Relaxed crystal structures

CdCrF6 (R-3), relaxed in PBE:
{"group": "R-3", "cell": {"a": 5.394, "c": 14.149}, "sites": [["Cd", "3a", 0, 0, 0], ["Cr", "3b", 0, 0, 0.5], ["F", "18f", -0.0304, 0.262, 0.4244]]}

MgMnCl6 (R-3), relaxed in PBE:
{"group": "R-3", "cell": {"a": 6.149, "c": 16.426}, "sites": [["Mg", "3a", 0, 0, 0], ["Mn", "3b", 0, 0, 0.5], ["Cl", "18f", -0.0065, 0.3025, 0.4201]]}

PdTiF6 (R-3), relaxed in PBE:
{"group": "R-3", "cell": {"a": 5.46, "c": 14.111}, "sites": [["Pd", "3a", 0, 0, 0], ["Ti", "3b", 0, 0, 0.5], ["F", "18f", -0.0558, 0.2507, 0.4228]]}
